Relaxed structures from a DFT study of these cases:
- the reaction RuO2(OH)(μ-O)* + H2 → RuHO2(μ-O)* + H2O on methylated amorphous SiO2 (a model of SiOCH), with 2.8 Si-CH3 and 1.4 OH per nm², carrying the product of C-H* + RuO4 → C-(RuO4·H)*
- the reaction RuO2(OH)(μ-O)* + H2 → (RuO2(OH)(μ-O)·H2)* (with its H-H bond parted) on methylated amorphous SiO2 (a model of SiOCH), with 2.8 Si-CH3 and 1.4 OH per nm², carrying the product of C-H* + RuO4 → C-(RuO4·H)*
- the reaction RuO2(OH)(μ-O)* + H2 → RuHO(OH)2(μ-O)* on methylated amorphous SiO2 (a model of SiOCH), with 2.8 Si-CH3 and 1.4 OH per nm², carrying the product of C-H* + RuO4 → C-(RuO4·H)*
- H2 adsorbed on methylated amorphous SiO2 (a model of SiOCH), with 2.8 Si-CH3 and 1.4 OH per nm², carrying the product of C-H* + RuO4 → C-(RuO4·H)*

They can include metastable forms and reference structures, such as a clean host or a free molecule. Learned potentials proposed many of the starting structures, and made any amorphous part.

A slab (C4H22O60RuSi29), relaxed in r2SCAN+rVV10 with the first 34 atoms held:
116
Lattice="12.0481 0 0 -0.1842 12.0409 0 0 0 30" pbc="T T F"
H 6.495 8.504 6
H 1.397 2.37 6.221
H 5.891 4.253 6.189
H 11.44 11.547 6.236
O 0.269 11.59 6.618
O 0.771 2.226 6.933
O 8.161 3.645 7.092
H 10.634 4.226 7.212
Si 6.606 3.958 7.436
Si 6.571 8.685 7.449
Si 0.771 0.764 7.654
O 7.192 10.182 7.744
H 2.94 4.14 7.884
Si 9.444 3.98 8.027
O 5.941 2.668 8.148
O 7.549 7.546 8.092
O 5.076 8.57 8.086
O 2.237 0.405 8.21
O 6.488 5.182 8.481
O 9.145 0.083 8.704
O 11.695 0.874 8.784
O 9.067 5.368 8.81
O 3.884 10.753 8.875
O 9.703 2.679 8.951
Si 7.654 6.183 8.968
Si 7.948 10.878 9
Si 3.326 0.06 9.346
Si 10.2 1.178 9.301
Si 4.285 9.267 9.312
O 8.806 9.659 9.647
O 2.968 8.441 9.835
O 6.863 11.426 10.101
O 5.329 9.28 10.562
O 2.308 11.819 10.685
Si 3.016 4.299 9.327
O 3.026 5.895 9.461
O 4.474 1.162 9.66
Si 5.366 2.513 9.67
O 4.38 3.741 9.991
O 1.794 3.61 10.14
O 7.31 6.464 10.517
Si 2.851 7.022 10.573
O 6.534 2.627 10.809
O 10.325 1.089 10.904
Si 9.202 9.488 11.214
O 1.4 6.786 11.266
O 11.725 3.264 11.539
O 10.676 10.042 11.488
O 4.13 7.032 11.585
Si 1.297 3.315 11.656
O 9.021 7.973 11.722
Si 7.088 11.469 11.715
Si 10.462 2.339 11.924
O 9.035 3.16 11.862
Si 4.967 8.401 11.918
Si 7.575 2.414 12.037
Si 7.677 7.094 11.951
Si 2.009 0.298 12.134
O 7.929 0.849 12.064
O 8.171 10.351 12.097
O 1.973 1.932 12.191
O 0.32 11.836 12.349
O 6.407 7.96 12.517
O 1.685 4.58 12.631
Si 1.152 6.125 12.732
O 5.858 11.265 12.741
Si 11.419 10.624 12.8
O 3.975 9.246 12.869
O 8.014 5.967 13.035
O 11.683 6.137 13.326
O 0.236 9.36 13.32
O 2.742 11.617 13.258
O 10.746 1.836 13.418
O 7.076 2.769 13.538
O 1.927 7.188 13.704
H 9.192 3.862 13.76
O 10.388 11.27 13.887
Si 3.355 10.281 13.957
Si 1.132 8.48 14.344
Si 5.959 11.252 14.409
Si 10.301 0.727 14.516
O 9.175 4.277 14.633
Si 8.481 5.758 14.58
H 7.064 9.127 14.709
H 8.276 10.403 14.723
O 8.753 1.019 14.848
O 6.201 0.737 14.916
Si 7.355 1.873 14.914
H 3.287 5.105 14.948
Si 11.284 6.489 14.893
O 2.261 9.497 14.876
O 9.701 6.784 14.989
C 7.273 10.143 15.05
O 4.53 10.707 14.951
O 1.609 2.117 15.312
O 3.612 4.274 15.338
H 6.215 5.421 15.43
O 0.077 7.812 15.383
O 1.229 4.966 15.639
H 6.762 7.086 15.648
H 11.362 4.125 15.689
C 7.068 6.039 15.713
H 0.039 1.093 15.791
O 11.139 0.926 15.879
C 11.884 5.049 15.955
H 7.243 10.152 16.142
Ru 2.166 3.449 16.196
C 7.181 2.783 16.494
H 6.251 3.352 16.516
H 8.016 3.443 16.709
H 7.317 5.831 16.754
H 11.75 5.239 17.027
H 7.124 2.028 17.282
O 2.345 3.535 17.856
H 3.19 3.509 23.696
H 2.657 4.019 23.77

A slab (C4H22O60RuSi29), relaxed in r2SCAN+rVV10 with the first 34 atoms held:
116
Lattice="12.0481 0 0 -0.1842 12.0409 0 0 0 30" pbc="T T F"
H 6.495 8.504 6
H 1.397 2.37 6.221
H 5.891 4.253 6.189
H 11.44 11.547 6.236
O 0.269 11.59 6.618
O 0.771 2.226 6.933
O 8.161 3.645 7.092
H 10.634 4.226 7.212
Si 6.606 3.958 7.436
Si 6.571 8.685 7.449
Si 0.771 0.764 7.654
O 7.192 10.182 7.744
H 2.94 4.14 7.884
Si 9.444 3.98 8.027
O 5.941 2.668 8.148
O 7.549 7.546 8.092
O 5.076 8.57 8.086
O 2.237 0.405 8.21
O 6.488 5.182 8.481
O 9.145 0.083 8.704
O 11.695 0.874 8.784
O 9.067 5.368 8.81
O 3.884 10.753 8.875
O 9.703 2.679 8.951
Si 7.654 6.183 8.968
Si 7.948 10.878 9
Si 3.326 0.06 9.346
Si 10.2 1.178 9.301
Si 4.285 9.267 9.312
O 8.806 9.659 9.647
O 2.968 8.441 9.835
O 6.863 11.426 10.101
O 5.329 9.28 10.562
O 2.308 11.819 10.685
Si 3.016 4.3 9.328
O 3.027 5.895 9.461
O 4.474 1.162 9.66
Si 5.365 2.513 9.669
O 4.379 3.741 9.992
O 1.794 3.612 10.142
O 7.31 6.464 10.517
Si 2.852 7.022 10.573
O 6.534 2.627 10.809
O 10.325 1.089 10.904
Si 9.203 9.487 11.214
O 1.402 6.785 11.267
O 11.726 3.264 11.542
O 10.678 10.042 11.487
O 4.131 7.032 11.586
Si 1.298 3.316 11.658
O 9.022 7.973 11.722
Si 7.09 11.469 11.715
Si 10.462 2.339 11.925
O 9.035 3.161 11.86
Si 4.968 8.402 11.919
Si 7.576 2.415 12.036
Si 7.677 7.095 11.951
Si 2.009 0.298 12.134
O 7.93 0.849 12.064
O 8.172 10.352 12.096
O 1.975 1.932 12.19
O 0.319 11.838 12.349
O 6.407 7.961 12.517
O 1.686 4.58 12.634
Si 1.154 6.125 12.734
O 5.859 11.264 12.74
Si 11.419 10.625 12.799
O 3.977 9.247 12.871
O 8.013 5.967 13.035
O 11.685 6.139 13.326
O 0.238 9.363 13.32
O 2.742 11.619 13.259
O 10.742 1.836 13.419
O 7.076 2.77 13.537
O 1.928 7.19 13.706
H 9.195 3.864 13.761
O 10.385 11.269 13.884
Si 3.354 10.282 13.958
Si 1.132 8.482 14.344
Si 5.96 11.251 14.407
Si 10.299 0.725 14.516
O 9.174 4.278 14.635
Si 8.48 5.759 14.58
H 7.064 9.126 14.708
H 8.276 10.4 14.727
O 8.75 1.015 14.848
O 6.2 0.737 14.913
Si 7.355 1.874 14.914
Si 11.284 6.491 14.892
O 2.261 9.499 14.877
H 3.32 5.092 14.998
O 9.701 6.786 14.987
O 4.53 10.711 14.951
C 7.272 10.141 15.051
O 1.577 2.141 15.31
O 3.625 4.258 15.399
H 6.217 5.417 15.435
O 0.075 7.815 15.382
O 1.229 4.97 15.649
H 6.759 7.086 15.646
H 11.363 4.126 15.679
C 7.068 6.04 15.714
H 0.033 1.108 15.787
O 11.137 0.919 15.879
C 11.882 5.05 15.953
H 7.239 10.149 16.143
Ru 2.148 3.449 16.22
C 7.18 2.784 16.493
H 6.25 3.355 16.513
H 4.234 1.118 16.655
H 8.016 3.442 16.708
H 7.32 5.837 16.755
H 11.739 5.234 17.025
H 3.965 1.308 17.323
H 7.119 2.03 17.282
O 2.259 3.557 17.885

A slab (C4H20O60RuSi29), relaxed in r2SCAN+rVV10 with the first 34 atoms held:
114
Lattice="12.0481 0 0 -0.1842 12.0409 0 0 0 30" pbc="T T F"
H 6.495 8.504 6
H 1.397 2.37 6.221
H 5.891 4.253 6.189
H 11.44 11.547 6.236
O 0.269 11.59 6.618
O 0.771 2.226 6.933
O 8.161 3.645 7.092
H 10.634 4.226 7.212
Si 6.606 3.958 7.436
Si 6.571 8.685 7.449
Si 0.771 0.764 7.654
O 7.192 10.182 7.744
H 2.94 4.14 7.884
Si 9.444 3.98 8.027
O 5.941 2.668 8.148
O 7.549 7.546 8.092
O 5.076 8.57 8.086
O 2.237 0.405 8.21
O 6.488 5.182 8.481
O 9.145 0.083 8.704
O 11.695 0.874 8.784
O 9.067 5.368 8.81
O 3.884 10.753 8.875
O 9.703 2.679 8.951
Si 7.654 6.183 8.968
Si 7.948 10.878 9
Si 3.326 0.06 9.346
Si 10.2 1.178 9.301
Si 4.285 9.267 9.312
O 8.806 9.659 9.647
O 2.968 8.441 9.835
O 6.863 11.426 10.101
O 5.329 9.28 10.562
O 2.308 11.819 10.685
Si 3.017 4.3 9.327
O 3.027 5.895 9.46
O 4.474 1.162 9.66
Si 5.366 2.513 9.67
O 4.38 3.741 9.991
O 1.794 3.611 10.141
O 7.31 6.464 10.517
Si 2.851 7.021 10.573
O 6.534 2.627 10.809
O 10.325 1.089 10.904
Si 9.202 9.488 11.214
O 1.401 6.785 11.266
O 11.726 3.264 11.54
O 10.676 10.042 11.488
O 4.13 7.032 11.585
Si 1.298 3.316 11.656
O 9.022 7.973 11.722
Si 7.089 11.469 11.715
Si 10.462 2.339 11.924
O 9.035 3.16 11.861
Si 4.967 8.402 11.918
Si 7.575 2.414 12.037
Si 7.677 7.094 11.951
Si 2.009 0.298 12.134
O 7.93 0.849 12.064
O 8.171 10.352 12.097
O 1.974 1.932 12.191
O 0.32 11.837 12.349
O 6.407 7.96 12.517
O 1.686 4.579 12.632
Si 1.153 6.124 12.733
O 5.858 11.265 12.741
Si 11.419 10.624 12.799
O 3.975 9.247 12.869
O 8.014 5.967 13.035
O 11.684 6.136 13.327
O 0.237 9.361 13.319
O 2.742 11.617 13.258
O 10.746 1.836 13.418
O 7.076 2.77 13.538
O 1.927 7.188 13.705
H 9.193 3.863 13.761
O 10.389 11.27 13.887
Si 3.355 10.282 13.957
Si 1.132 8.481 14.344
Si 5.959 11.252 14.409
Si 10.301 0.727 14.515
O 9.175 4.278 14.634
Si 8.481 5.758 14.58
H 7.068 9.129 14.702
H 8.276 10.406 14.733
O 8.753 1.018 14.848
O 6.201 0.738 14.916
Si 7.355 1.873 14.914
Si 11.284 6.49 14.893
O 2.261 9.498 14.877
H 3.294 5.105 14.971
O 9.701 6.785 14.989
O 4.53 10.708 14.951
C 7.272 10.142 15.051
O 1.611 2.118 15.315
O 3.613 4.27 15.358
H 6.214 5.423 15.43
O 0.076 7.813 15.382
O 1.229 4.967 15.647
H 6.763 7.087 15.65
H 11.361 4.126 15.691
C 7.068 6.04 15.713
H 0.039 1.086 15.792
O 11.138 0.925 15.879
C 11.883 5.051 15.958
H 7.234 10.143 16.143
Ru 2.16 3.447 16.206
C 7.183 2.784 16.494
H 6.258 3.362 16.513
H 8.024 3.436 16.71
H 7.317 5.831 16.754
H 11.745 5.242 17.029
H 7.117 2.03 17.282
O 2.325 3.534 17.867

A slab (C4H22O60RuSi29), relaxed in r2SCAN+rVV10 with the first 34 atoms held:
116
Lattice="12.0481 0 0 -0.1842 12.0409 0 0 0 27.5" pbc="T T F"
H 6.495 8.504 6
H 1.397 2.37 6.221
H 5.891 4.253 6.189
H 11.44 11.547 6.236
O 0.269 11.59 6.618
O 0.771 2.226 6.933
O 8.161 3.645 7.092
H 10.634 4.226 7.212
Si 6.606 3.958 7.436
Si 6.571 8.685 7.449
Si 0.771 0.764 7.654
O 7.192 10.182 7.744
H 2.94 4.14 7.884
Si 9.444 3.98 8.027
O 5.941 2.668 8.148
O 7.549 7.546 8.092
O 5.076 8.57 8.086
O 2.237 0.405 8.21
O 6.488 5.182 8.481
O 9.145 0.083 8.704
O 11.695 0.874 8.784
O 9.067 5.368 8.81
O 3.884 10.753 8.875
O 9.703 2.679 8.951
Si 7.654 6.183 8.968
Si 7.948 10.878 9
Si 3.326 0.06 9.346
Si 10.2 1.178 9.301
Si 4.285 9.267 9.312
O 8.806 9.659 9.647
O 2.968 8.441 9.835
O 6.863 11.426 10.101
O 5.329 9.28 10.562
O 2.308 11.819 10.685
Si 3.017 4.3 9.327
O 3.027 5.895 9.46
O 4.474 1.162 9.66
Si 5.366 2.513 9.67
O 4.38 3.741 9.991
O 1.794 3.612 10.14
O 7.311 6.464 10.517
Si 2.851 7.022 10.573
O 6.533 2.627 10.809
O 10.325 1.089 10.904
Si 9.202 9.488 11.214
O 1.4 6.784 11.265
O 11.725 3.265 11.538
O 10.676 10.045 11.488
O 4.13 7.032 11.585
Si 1.297 3.317 11.656
O 9.022 7.973 11.722
Si 7.089 11.469 11.716
Si 10.462 2.34 11.923
O 9.035 3.161 11.859
Si 4.968 8.401 11.918
Si 7.575 2.414 12.037
Si 7.678 7.094 11.952
Si 2.01 0.299 12.133
O 7.93 0.848 12.065
O 8.171 10.351 12.097
O 1.974 1.933 12.19
O 0.32 11.839 12.349
O 6.407 7.96 12.517
O 1.685 4.58 12.631
Si 1.153 6.125 12.732
O 5.859 11.264 12.742
Si 11.419 10.627 12.799
O 3.975 9.247 12.868
O 8.016 5.967 13.035
O 11.685 6.137 13.328
O 0.235 9.363 13.319
O 2.744 11.62 13.257
O 10.744 1.838 13.417
O 7.078 2.769 13.539
O 1.927 7.191 13.702
H 9.196 3.862 13.762
O 10.388 11.272 13.887
Si 3.356 10.284 13.955
Si 1.131 8.483 14.342
Si 5.96 11.251 14.41
Si 10.303 0.729 14.516
O 9.179 4.278 14.634
Si 8.483 5.758 14.581
H 7.061 9.125 14.715
H 8.276 10.398 14.723
O 6.203 0.736 14.916
O 8.755 1.019 14.851
Si 7.356 1.873 14.915
Si 11.286 6.491 14.895
O 2.26 9.501 14.875
H 3.292 5.125 14.97
O 9.702 6.786 14.99
O 4.531 10.706 14.951
C 7.273 10.141 15.052
O 1.621 2.125 15.327
O 3.616 4.289 15.352
H 6.215 5.426 15.428
O 0.078 7.815 15.383
O 1.231 4.973 15.645
H 11.366 4.128 15.694
C 7.071 6.04 15.713
H 6.769 7.088 15.651
H 0.044 1.101 15.786
O 11.145 0.929 15.876
C 11.886 5.053 15.959
H 7.244 10.152 16.145
Ru 2.171 3.461 16.208
H 3.768 7.678 16.256
C 7.18 2.786 16.493
H 6.254 3.361 16.51
H 4.043 7.035 16.509
H 8.019 3.441 16.709
H 7.319 5.83 16.754
H 11.749 5.244 17.031
H 7.116 2.033 17.283
O 2.347 3.553 17.868

A slab (C4H22O60RuSi29), relaxed in r2SCAN+rVV10 with the first 34 atoms held:
116
Lattice="12.0481 0 0 -0.1842 12.0409 0 0 0 27.5" pbc="T T F"
H 6.495 8.504 6
H 1.397 2.37 6.221
H 5.891 4.253 6.189
H 11.44 11.547 6.236
O 0.269 11.59 6.618
O 0.771 2.226 6.933
O 8.161 3.645 7.092
H 10.634 4.226 7.212
Si 6.606 3.958 7.436
Si 6.571 8.685 7.449
Si 0.771 0.764 7.654
O 7.192 10.182 7.744
H 2.94 4.14 7.884
Si 9.444 3.98 8.027
O 5.941 2.668 8.148
O 7.549 7.546 8.092
O 5.076 8.57 8.086
O 2.237 0.405 8.21
O 6.488 5.182 8.481
O 9.145 0.083 8.704
O 11.695 0.874 8.784
O 9.067 5.368 8.81
O 3.884 10.753 8.875
O 9.703 2.679 8.951
Si 7.654 6.183 8.968
Si 7.948 10.878 9
Si 3.326 0.06 9.346
Si 10.2 1.178 9.301
Si 4.285 9.267 9.312
O 8.806 9.659 9.647
O 2.968 8.441 9.835
O 6.863 11.426 10.101
O 5.329 9.28 10.562
O 2.308 11.819 10.685
Si 3.016 4.3 9.328
O 3.027 5.895 9.461
O 4.474 1.162 9.66
Si 5.365 2.513 9.669
O 4.379 3.741 9.992
O 1.794 3.612 10.142
O 7.31 6.464 10.517
Si 2.852 7.022 10.573
O 6.534 2.627 10.809
O 10.325 1.089 10.904
Si 9.203 9.487 11.214
O 1.402 6.784 11.267
O 11.726 3.264 11.542
O 10.678 10.041 11.487
O 4.131 7.032 11.586
Si 1.298 3.316 11.658
O 9.022 7.973 11.722
Si 7.09 11.469 11.715
Si 10.462 2.339 11.925
O 9.035 3.161 11.86
Si 4.968 8.402 11.919
Si 7.576 2.415 12.036
Si 7.677 7.095 11.951
Si 2.009 0.298 12.134
O 7.93 0.849 12.064
O 8.172 10.352 12.096
O 1.975 1.932 12.19
O 0.319 11.838 12.349
O 6.407 7.961 12.517
O 1.686 4.58 12.634
Si 1.154 6.125 12.734
O 5.859 11.264 12.74
Si 11.419 10.625 12.799
O 3.977 9.247 12.87
O 8.013 5.967 13.035
O 11.685 6.138 13.326
O 0.238 9.363 13.32
O 2.743 11.618 13.259
O 10.742 1.836 13.419
O 7.076 2.77 13.537
O 1.928 7.19 13.706
H 9.195 3.863 13.761
O 10.385 11.269 13.884
Si 3.354 10.282 13.958
Si 1.132 8.482 14.344
Si 5.96 11.251 14.407
Si 10.299 0.725 14.515
O 9.174 4.277 14.634
Si 8.48 5.758 14.58
H 7.064 9.126 14.71
H 8.276 10.4 14.726
O 8.75 1.015 14.848
O 6.2 0.737 14.913
Si 7.355 1.874 14.914
Si 11.284 6.491 14.892
O 2.261 9.499 14.878
H 3.32 5.09 14.998
O 9.701 6.786 14.987
O 4.53 10.711 14.951
C 7.272 10.141 15.051
O 1.576 2.139 15.311
O 3.625 4.257 15.399
H 6.217 5.417 15.436
O 0.076 7.815 15.382
O 1.229 4.969 15.649
H 6.759 7.085 15.646
H 11.363 4.125 15.679
C 7.068 6.04 15.714
H 0.033 1.108 15.787
O 11.137 0.919 15.879
C 11.882 5.05 15.952
H 7.24 10.15 16.143
Ru 2.148 3.448 16.22
C 7.18 2.784 16.493
H 6.25 3.354 16.513
H 4.238 1.12 16.655
H 8.016 3.442 16.708
H 7.32 5.837 16.755
H 11.739 5.233 17.025
H 3.958 1.297 17.322
H 7.12 2.03 17.282
O 2.259 3.556 17.886

A slab (C4H20O59RuSi29), relaxed in r2SCAN+rVV10 with the first 34 atoms held:
113
Lattice="12.0481 0 0 -0.1842 12.0409 0 0 0 27.5" pbc="T T F"
H 6.495 8.504 6
H 1.397 2.37 6.221
H 5.891 4.253 6.189
H 11.44 11.547 6.236
O 0.269 11.59 6.618
O 0.771 2.226 6.933
O 8.161 3.645 7.092
H 10.634 4.226 7.212
Si 6.606 3.958 7.436
Si 6.571 8.685 7.449
Si 0.771 0.764 7.654
O 7.192 10.182 7.744
H 2.94 4.14 7.884
Si 9.444 3.98 8.027
O 5.941 2.668 8.148
O 7.549 7.546 8.092
O 5.076 8.57 8.086
O 2.237 0.405 8.21
O 6.488 5.182 8.481
O 9.145 0.083 8.704
O 11.695 0.874 8.784
O 9.067 5.368 8.81
O 3.884 10.753 8.875
O 9.703 2.679 8.951
Si 7.654 6.183 8.968
Si 7.948 10.878 9
Si 3.326 0.06 9.346
Si 10.2 1.178 9.301
Si 4.285 9.267 9.312
O 8.806 9.659 9.647
O 2.968 8.441 9.835
O 6.863 11.426 10.101
O 5.329 9.28 10.562
O 2.308 11.819 10.685
Si 3.014 4.299 9.326
O 3.02 5.893 9.464
O 4.475 1.162 9.661
Si 5.364 2.515 9.669
O 4.378 3.741 9.992
O 1.791 3.597 10.128
O 7.314 6.463 10.519
Si 2.849 7.022 10.577
O 6.534 2.631 10.807
O 10.325 1.09 10.905
Si 9.204 9.49 11.213
O 1.405 6.782 11.278
O 11.728 3.262 11.544
O 10.679 10.047 11.482
Si 1.301 3.315 11.648
O 4.134 7.033 11.583
O 9.025 7.976 11.723
Si 7.09 11.471 11.715
Si 10.465 2.338 11.927
O 9.037 3.161 11.867
Si 4.968 8.401 11.919
Si 7.575 2.417 12.034
Si 7.681 7.097 11.952
Si 2.012 0.299 12.133
O 7.929 0.852 12.063
O 8.174 10.355 12.096
O 1.978 1.933 12.191
O 0.322 11.838 12.353
O 6.41 7.962 12.517
O 1.708 4.575 12.614
O 5.86 11.27 12.743
Si 1.174 6.117 12.751
Si 11.421 10.624 12.796
O 3.98 9.25 12.871
O 8.021 5.974 13.04
O 11.702 6.122 13.342
O 0.233 9.362 13.321
O 2.751 11.624 13.256
O 10.746 1.832 13.422
O 7.067 2.773 13.534
O 1.936 7.205 13.702
H 9.205 3.87 13.753
O 10.385 11.267 13.881
Si 3.357 10.285 13.957
Si 1.136 8.485 14.343
Si 5.957 11.259 14.41
Si 10.293 0.72 14.512
O 9.172 4.272 14.632
Si 8.496 5.761 14.582
H 7.054 9.135 14.724
H 8.274 10.401 14.718
O 8.745 1.018 14.839
O 6.193 0.747 14.916
Si 7.353 1.877 14.908
Si 11.304 6.485 14.906
O 2.257 9.513 14.876
O 9.718 6.78 14.996
O 4.531 10.713 14.953
H 3.323 3.848 15.126
C 7.272 10.152 15.054
O 1.594 1.995 15.335
H 6.219 5.467 15.419
O 0.086 7.818 15.387
O 1.211 4.891 15.484
C 7.088 6.052 15.721
H 6.811 7.108 15.683
H 0.024 0.977 15.815
H 11.32 4.155 15.815
O 11.112 0.905 15.89
C 11.919 5.057 15.973
Ru 2.163 3.392 16.093
H 7.25 10.171 16.147
C 7.196 2.782 16.494
H 6.277 3.367 16.538
H 8.043 3.428 16.705
H 7.329 5.811 16.757
H 11.921 5.315 17.039
H 7.136 2.023 17.278
O 2.817 3.713 17.596

A slab (C4H22O60RuSi29, net moment 2 μB), relaxed in r2SCAN+rVV10 with the first 34 atoms held:
116
Lattice="12.0481 0 0 -0.1842 12.0409 0 0 0 30" pbc="T T F"
H 6.495 8.504 6
H 1.397 2.37 6.221
H 5.891 4.253 6.189
H 11.44 11.547 6.236
O 0.269 11.59 6.618
O 0.771 2.226 6.933
O 8.161 3.645 7.092
H 10.634 4.226 7.212
Si 6.606 3.958 7.436
Si 6.571 8.685 7.449
Si 0.771 0.764 7.654
O 7.192 10.182 7.744
H 2.94 4.14 7.884
Si 9.444 3.98 8.027
O 5.941 2.668 8.148
O 7.549 7.546 8.092
O 5.076 8.57 8.086
O 2.237 0.405 8.21
O 6.488 5.182 8.481
O 9.145 0.083 8.704
O 11.695 0.874 8.784
O 9.067 5.368 8.81
O 3.884 10.753 8.875
O 9.703 2.679 8.951
Si 7.654 6.183 8.968
Si 7.948 10.878 9
Si 3.326 0.06 9.346
Si 10.2 1.178 9.301
Si 4.285 9.267 9.312
O 8.806 9.659 9.647
O 2.968 8.441 9.835
O 6.863 11.426 10.101
O 5.329 9.28 10.562
O 2.308 11.819 10.685
Si 3.016 4.297 9.33
O 3.003 5.891 9.472
O 4.47 1.165 9.661
Si 5.366 2.515 9.669
O 4.386 3.749 9.988
O 1.806 3.587 10.144
O 7.312 6.463 10.518
Si 2.846 7.024 10.582
O 6.535 2.621 10.808
O 10.328 1.091 10.902
Si 9.197 9.485 11.215
O 1.402 6.794 11.294
O 11.728 3.273 11.529
O 10.671 10.043 11.495
O 4.133 7.032 11.583
Si 1.301 3.313 11.661
O 9.02 7.972 11.722
Si 7.09 11.473 11.715
O 9.034 3.166 11.849
Si 10.461 2.353 11.906
Si 4.969 8.4 11.919
Si 7.577 2.418 12.038
Si 7.678 7.09 11.955
Si 2.01 0.293 12.134
O 7.937 0.85 12.07
O 8.174 10.357 12.099
O 1.961 1.926 12.213
O 0.32 11.829 12.348
O 6.409 7.962 12.516
O 1.701 4.572 12.633
O 5.859 11.267 12.738
Si 1.163 6.112 12.754
Si 11.429 10.611 12.799
O 3.974 9.246 12.868
O 8.013 5.967 13.04
O 0.245 9.352 13.317
O 2.739 11.616 13.262
O 10.749 1.837 13.396
O 11.704 6.085 13.371
O 7.068 2.771 13.533
O 1.925 7.171 13.739
H 9.275 3.889 13.799
O 10.418 11.268 13.915
Si 3.359 10.279 13.96
Si 1.132 8.473 14.356
Si 5.969 11.25 14.407
Si 10.3 0.737 14.481
Si 8.483 5.768 14.591
O 9.121 4.269 14.673
H 7.092 9.127 14.684
H 8.287 10.413 14.737
O 6.239 0.731 14.912
O 8.787 1.077 14.877
Si 7.359 1.9 14.923
Si 11.303 6.462 14.938
O 2.258 9.503 14.878
O 4.537 10.713 14.947
O 9.718 6.781 14.97
C 7.282 10.138 15.044
H 6.207 5.508 15.443
O 0.066 7.829 15.391
C 7.083 6.089 15.73
H 6.815 7.146 15.684
O 11.22 0.944 15.824
H 12.008 0.406 15.961
O 11.617 3.855 15.991
H 1.017 5.32 16.143
H 7.236 10.131 16.136
C -0.078 5.215 16.174
C 7.129 2.808 16.493
H 6.181 3.348 16.492
H 7.942 3.488 16.722
H 7.332 5.858 16.766
H 11.668 5.562 17.173
H 7.079 2.053 17.28
Ru 11.581 2.636 17.419
O 0.914 1.675 17.625
O 9.912 1.975 18.006
O 11.615 3.894 18.623
H 9.667 2.447 18.814
H 1.898 3.532 19.748
H 2.548 3.468 20.103

A slab (C4H22O60RuSi29), relaxed in r2SCAN+rVV10 with the first 34 atoms held:
116
Lattice="12.0481 0 0 -0.1842 12.0409 0 0 0 30" pbc="T T F"
H 6.495 8.504 6
H 1.397 2.37 6.221
H 5.891 4.253 6.189
H 11.44 11.547 6.236
O 0.269 11.59 6.618
O 0.771 2.226 6.933
O 8.161 3.645 7.092
H 10.634 4.226 7.212
Si 6.606 3.958 7.436
Si 6.571 8.685 7.449
Si 0.771 0.764 7.654
O 7.192 10.182 7.744
H 2.94 4.14 7.884
Si 9.444 3.98 8.027
O 5.941 2.668 8.148
O 7.549 7.546 8.092
O 5.076 8.57 8.086
O 2.237 0.405 8.21
O 6.488 5.182 8.481
O 9.145 0.083 8.704
O 11.695 0.874 8.784
O 9.067 5.368 8.81
O 3.884 10.753 8.875
O 9.703 2.679 8.951
Si 7.654 6.183 8.968
Si 7.948 10.878 9
Si 3.326 0.06 9.346
Si 10.2 1.178 9.301
Si 4.285 9.267 9.312
O 8.806 9.659 9.647
O 2.968 8.441 9.835
O 6.863 11.426 10.101
O 5.329 9.28 10.562
O 2.308 11.819 10.685
Si 3.017 4.301 9.327
O 3.028 5.896 9.459
O 4.474 1.162 9.66
Si 5.366 2.513 9.67
O 4.38 3.741 9.991
O 1.794 3.614 10.141
O 7.31 6.464 10.517
Si 2.852 7.021 10.573
O 6.533 2.626 10.809
O 10.325 1.09 10.904
Si 9.202 9.488 11.214
O 1.402 6.784 11.266
O 11.725 3.265 11.537
O 10.676 10.044 11.489
O 4.131 7.032 11.586
Si 1.297 3.317 11.656
O 9.022 7.973 11.722
Si 7.089 11.469 11.716
Si 10.461 2.341 11.922
O 9.034 3.161 11.858
Si 4.967 8.402 11.918
Si 7.575 2.414 12.037
Si 7.677 7.094 11.951
Si 2.009 0.299 12.133
O 7.93 0.848 12.066
O 8.17 10.351 12.097
O 1.974 1.933 12.188
O 0.319 11.839 12.35
O 6.407 7.96 12.517
O 1.683 4.579 12.634
Si 1.153 6.125 12.733
O 5.857 11.265 12.741
Si 11.418 10.627 12.801
O 3.975 9.247 12.869
O 8.015 5.966 13.034
O 11.683 6.139 13.326
O 0.234 9.363 13.322
O 2.742 11.618 13.258
O 10.743 1.841 13.417
O 7.078 2.77 13.538
O 1.926 7.19 13.705
H 9.193 3.862 13.77
O 10.386 11.274 13.886
Si 3.355 10.282 13.957
Si 1.131 8.482 14.345
Si 5.96 11.251 14.408
Si 10.303 0.732 14.516
O 9.173 4.281 14.64
Si 8.479 5.762 14.58
H 7.079 9.13 14.686
H 8.279 10.415 14.742
O 6.205 0.736 14.916
O 8.757 1.026 14.856
Si 7.355 1.875 14.916
Si 11.282 6.492 14.893
O 2.26 9.499 14.876
H 3.294 5.135 15.001
O 9.699 6.789 14.987
C 7.273 10.141 15.049
O 4.531 10.708 14.951
O 1.619 2.137 15.29
O 3.615 4.296 15.377
H 6.219 5.411 15.442
O 0.076 7.814 15.383
H 6.744 7.088 15.623
H 11.366 4.124 15.673
O 1.228 4.978 15.658
C 7.064 6.047 15.71
H 0.048 1.09 15.78
O 11.148 0.929 15.875
C 11.878 5.05 15.954
H 7.226 10.129 16.14
Ru 2.16 3.454 16.203
C 7.169 2.788 16.493
H 6.229 3.342 16.51
H 7.992 3.463 16.705
H 7.317 5.865 16.754
H 11.726 5.229 17.025
H 7.124 2.037 17.285
O 2.315 3.516 17.866
H 3.128 3.072 23.723
H 2.396 3.161 23.793
